Relaxed structures from a DFT study of CH2N adsorbed on Cu(111)

They can include metastable forms and reference structures, such as a clean host or a free molecule. Learned potentials proposed many of the starting structures, and made any amorphous part.

A slab (CCu64H2N), relaxed in rev-vdW-DF2 with the first 32 atoms held:
68
Lattice="10.2041 0 0 -5.102 8.837 0 0 0 22.5" pbc="T T F"
Cu 1.276 0.736 6
Cu 3.826 0.736 6
Cu 6.378 0.736 6
Cu 8.929 0.736 6
Cu 0 2.946 6
Cu 2.551 2.946 6
Cu 5.102 2.946 6
Cu 7.653 2.946 6
Cu -1.276 5.155 6
Cu 1.275 5.155 6
Cu 3.826 5.155 6
Cu 6.378 5.155 6
Cu -2.551 7.364 6
Cu 0 7.364 6
Cu 2.551 7.364 6
Cu 5.102 7.364 6
Cu 0 0 8.083
Cu 2.551 0 8.083
Cu 5.102 0 8.083
Cu 7.653 0 8.083
Cu -1.276 2.209 8.083
Cu 1.275 2.209 8.083
Cu 3.826 2.209 8.083
Cu 6.378 2.209 8.083
Cu -2.551 4.418 8.083
Cu 0 4.418 8.083
Cu 2.551 4.418 8.083
Cu 5.102 4.418 8.083
Cu -3.827 6.628 8.083
Cu -1.276 6.628 8.083
Cu 1.276 6.628 8.083
Cu 3.826 6.628 8.083
Cu -0.028 1.49 10.142
Cu 2.524 1.49 10.142
Cu 1.244 3.7 10.138
Cu -2.576 5.91 10.145
Cu -0.028 5.903 10.136
Cu 2.513 5.903 10.134
Cu 5.069 5.901 10.14
Cu -1.301 8.116 10.148
Cu 3.792 8.111 10.139
Cu 5.081 1.494 10.171
Cu 7.615 1.491 10.158
Cu -1.323 3.689 10.168
Cu 3.818 3.683 10.178
Cu 6.349 3.691 10.158
Cu -3.858 8.116 10.151
Cu 1.241 8.14 10.179
Cu 3.747 0.731 12.181
Cu 8.924 0.734 12.174
Cu 1.234 0.756 12.216
Cu -0.031 2.962 12.205
Cu 2.493 2.965 12.204
Cu 7.646 2.99 12.247
Cu -1.311 5.18 12.206
Cu 1.231 5.17 12.21
Cu 3.77 5.194 12.203
Cu 6.341 5.217 12.179
Cu -2.594 7.382 12.217
Cu -0.052 7.358 12.2
Cu 2.52 7.361 12.201
Cu 5.062 7.382 12.216
Cu 6.347 0.675 12.291
Cu 5.018 3.027 12.291
N 6.192 2.134 13.56
C 6.535 2.324 14.784
H 6.287 3.259 15.311
H 7.081 1.554 15.354

A slab (CCu64H2N), relaxed in rev-vdW-DF2 with the first 32 atoms held:
68
Lattice="10.2041 0 0 -5.102 8.837 0 0 0 22.5" pbc="T T F"
Cu 1.276 0.736 6
Cu 3.826 0.736 6
Cu 6.378 0.736 6
Cu 8.929 0.736 6
Cu 0 2.946 6
Cu 2.551 2.946 6
Cu 5.102 2.946 6
Cu 7.653 2.946 6
Cu -1.276 5.155 6
Cu 1.275 5.155 6
Cu 3.826 5.155 6
Cu 6.378 5.155 6
Cu -2.551 7.364 6
Cu 0 7.364 6
Cu 2.551 7.364 6
Cu 5.102 7.364 6
Cu 0 0 8.083
Cu 2.551 0 8.083
Cu 5.102 0 8.083
Cu 7.653 0 8.083
Cu -1.276 2.209 8.083
Cu 1.275 2.209 8.083
Cu 3.826 2.209 8.083
Cu 6.378 2.209 8.083
Cu -2.551 4.418 8.083
Cu 0 4.418 8.083
Cu 2.551 4.418 8.083
Cu 5.102 4.418 8.083
Cu -3.827 6.628 8.083
Cu -1.276 6.628 8.083
Cu 1.276 6.628 8.083
Cu 3.826 6.628 8.083
Cu 5.074 1.49 10.142
Cu 7.625 1.49 10.142
Cu 6.346 3.701 10.138
Cu -2.589 5.903 10.134
Cu -0.033 5.902 10.14
Cu 2.526 5.91 10.145
Cu 5.074 5.903 10.136
Cu -1.31 8.111 10.139
Cu 3.801 8.116 10.148
Cu -0.022 1.495 10.17
Cu 2.513 1.491 10.158
Cu -1.285 3.684 10.178
Cu 1.247 3.691 10.157
Cu 3.779 3.69 10.168
Cu -3.862 8.14 10.179
Cu 1.244 8.116 10.151
Cu 3.822 0.734 12.174
Cu 8.848 0.731 12.181
Cu 6.335 0.756 12.216
Cu 2.545 2.99 12.247
Cu 5.07 2.962 12.204
Cu 7.594 2.965 12.204
Cu -1.332 5.194 12.203
Cu 1.238 5.217 12.179
Cu 3.791 5.18 12.205
Cu 6.333 5.17 12.21
Cu -2.583 7.361 12.201
Cu -0.04 7.382 12.216
Cu 2.507 7.382 12.217
Cu 5.049 7.359 12.2
Cu 1.244 0.675 12.29
Cu -0.085 3.027 12.292
N 1.093 2.134 13.559
C 1.447 2.324 14.78
H 2.009 1.561 15.341
H 1.193 3.254 15.313

A slab (CCu64H2N), relaxed in rev-vdW-DF2 with the first 32 atoms held:
68
Lattice="10.2041 0 0 -5.102 8.837 0 0 0 22.5" pbc="T T F"
Cu 1.276 0.736 6
Cu 3.826 0.736 6
Cu 6.378 0.736 6
Cu 8.929 0.736 6
Cu 0 2.946 6
Cu 2.551 2.946 6
Cu 5.102 2.946 6
Cu 7.653 2.946 6
Cu -1.276 5.155 6
Cu 1.275 5.155 6
Cu 3.826 5.155 6
Cu 6.378 5.155 6
Cu -2.551 7.364 6
Cu 0 7.364 6
Cu 2.551 7.364 6
Cu 5.102 7.364 6
Cu 0 0 8.083
Cu 2.551 0 8.083
Cu 5.102 0 8.083
Cu 7.653 0 8.083
Cu -1.276 2.209 8.083
Cu 1.275 2.209 8.083
Cu 3.826 2.209 8.083
Cu 6.378 2.209 8.083
Cu -2.551 4.418 8.083
Cu 0 4.418 8.083
Cu 2.551 4.418 8.083
Cu 5.102 4.418 8.083
Cu -3.827 6.628 8.083
Cu -1.276 6.628 8.083
Cu 1.276 6.628 8.083
Cu 3.826 6.628 8.083
Cu 5.071 1.492 10.141
Cu 3.797 3.7 10.136
Cu 6.349 3.698 10.14
Cu -2.583 5.908 10.141
Cu -0.029 5.91 10.15
Cu 2.525 5.906 10.139
Cu 5.072 5.907 10.136
Cu 1.245 8.117 10.15
Cu -0.031 1.491 10.156
Cu 2.508 1.488 10.16
Cu 7.641 1.481 10.169
Cu -1.289 3.688 10.169
Cu 1.234 3.698 10.165
Cu -3.861 8.13 10.16
Cu -1.304 8.117 10.15
Cu 3.792 8.129 10.165
Cu 1.269 0.74 12.248
Cu 3.799 0.754 12.21
Cu 6.327 0.753 12.203
Cu 2.555 2.987 12.185
Cu 5.066 2.965 12.207
Cu 7.58 2.988 12.186
Cu -1.316 5.191 12.203
Cu 1.248 5.199 12.202
Cu 3.793 5.174 12.209
Cu 6.343 5.177 12.207
Cu 5.068 7.34 12.185
Cu -2.58 7.379 12.21
Cu -0.04 7.387 12.218
Cu 2.499 7.366 12.202
Cu 8.862 0.686 12.286
Cu 0.01 3.029 12.286
N -0.239 1.611 13.584
C 0.079 1.427 14.813
H -0.252 0.533 15.364
H 0.689 2.161 15.364

A slab (CCu64H2N), relaxed in rev-vdW-DF2 with the first 32 atoms held:
68
Lattice="10.2041 0 0 -5.102 8.837 0 0 0 22.5" pbc="T T F"
Cu 1.276 0.736 6
Cu 3.826 0.736 6
Cu 6.378 0.736 6
Cu 8.929 0.736 6
Cu 0 2.946 6
Cu 2.551 2.946 6
Cu 5.102 2.946 6
Cu 7.653 2.946 6
Cu -1.276 5.155 6
Cu 1.275 5.155 6
Cu 3.826 5.155 6
Cu 6.378 5.155 6
Cu -2.551 7.364 6
Cu 0 7.364 6
Cu 2.551 7.364 6
Cu 5.102 7.364 6
Cu 0 0 8.083
Cu 2.551 0 8.083
Cu 5.102 0 8.083
Cu 7.653 0 8.083
Cu -1.276 2.209 8.083
Cu 1.275 2.209 8.083
Cu 3.826 2.209 8.083
Cu 6.378 2.209 8.083
Cu -2.551 4.418 8.083
Cu 0 4.418 8.083
Cu 2.551 4.418 8.083
Cu 5.102 4.418 8.083
Cu -3.827 6.628 8.083
Cu -1.276 6.628 8.083
Cu 1.276 6.628 8.083
Cu 3.826 6.628 8.083
Cu -0.029 1.493 10.136
Cu 2.522 1.494 10.138
Cu -1.304 3.697 10.141
Cu 1.246 3.704 10.136
Cu 3.797 3.7 10.14
Cu 6.35 3.703 10.149
Cu -2.58 5.91 10.148
Cu 5.076 5.909 10.149
Cu -3.853 8.125 10.137
Cu 5.085 1.481 10.162
Cu 7.616 1.481 10.162
Cu -0.03 5.924 10.169
Cu 2.521 5.93 10.17
Cu -1.287 8.109 10.166
Cu 1.245 8.116 10.159
Cu 3.785 8.112 10.162
Cu 1.239 0.763 12.209
Cu 3.757 0.785 12.185
Cu 8.929 0.79 12.186
Cu -0.035 2.971 12.208
Cu 2.516 2.972 12.208
Cu 5.062 2.979 12.207
Cu 7.618 2.98 12.207
Cu 1.238 5.135 12.182
Cu -1.327 5.165 12.198
Cu 3.801 5.173 12.203
Cu 6.34 5.176 12.217
Cu -2.608 7.386 12.203
Cu 5.087 7.386 12.203
Cu 6.348 0.802 12.252
Cu -0.1 7.372 12.296
Cu 2.576 7.401 12.283
N 1.233 7.928 13.592
C 1.236 8.301 14.819
H 2.173 8.543 15.345
H 0.301 8.387 15.396

A slab (CCu64H2N), relaxed in rev-vdW-DF2 with the first 32 atoms held:
68
Lattice="10.2041 0 0 -5.102 8.837 0 0 0 22.5" pbc="T T F"
Cu 1.276 0.736 6
Cu 3.826 0.736 6
Cu 6.378 0.736 6
Cu 8.929 0.736 6
Cu 0 2.946 6
Cu 2.551 2.946 6
Cu 5.102 2.946 6
Cu 7.653 2.946 6
Cu -1.276 5.155 6
Cu 1.275 5.155 6
Cu 3.826 5.155 6
Cu 6.378 5.155 6
Cu -2.551 7.364 6
Cu 0 7.364 6
Cu 2.551 7.364 6
Cu 5.102 7.364 6
Cu 0 0 8.083
Cu 2.551 0 8.083
Cu 5.102 0 8.083
Cu 7.653 0 8.083
Cu -1.276 2.209 8.083
Cu 1.275 2.209 8.083
Cu 3.826 2.209 8.083
Cu 6.378 2.209 8.083
Cu -2.551 4.418 8.083
Cu 0 4.418 8.083
Cu 2.551 4.418 8.083
Cu 5.102 4.418 8.083
Cu -3.827 6.628 8.083
Cu -1.276 6.628 8.083
Cu 1.276 6.628 8.083
Cu 3.826 6.628 8.083
Cu -0.032 1.492 10.141
Cu 7.622 1.494 10.143
Cu -1.305 3.704 10.139
Cu -2.575 5.905 10.134
Cu -0.033 5.906 10.139
Cu 2.518 5.909 10.141
Cu 5.077 5.907 10.146
Cu -3.853 8.114 10.146
Cu 1.241 8.117 10.143
Cu 2.53 1.493 10.161
Cu 5.066 1.494 10.164
Cu 1.261 3.691 10.17
Cu 3.798 3.69 10.161
Cu 6.328 3.693 10.177
Cu -1.31 8.138 10.177
Cu 3.796 8.118 10.152
Cu 1.203 0.735 12.179
Cu 6.383 0.733 12.181
Cu 8.895 0.759 12.215
Cu -0.047 2.968 12.209
Cu 7.638 2.967 12.202
Cu -1.309 5.175 12.21
Cu 1.233 5.184 12.209
Cu 3.792 5.218 12.179
Cu 6.357 5.198 12.202
Cu -2.599 7.36 12.202
Cu -0.027 7.367 12.202
Cu 2.514 7.382 12.215
Cu 5.062 7.387 12.217
Cu 3.762 0.677 12.282
Cu 2.477 2.988 12.256
Cu 5.122 3.032 12.281
N 3.954 2.136 13.543
C 3.575 2.356 14.752
H 2.938 1.639 15.293
H 3.886 3.262 15.295
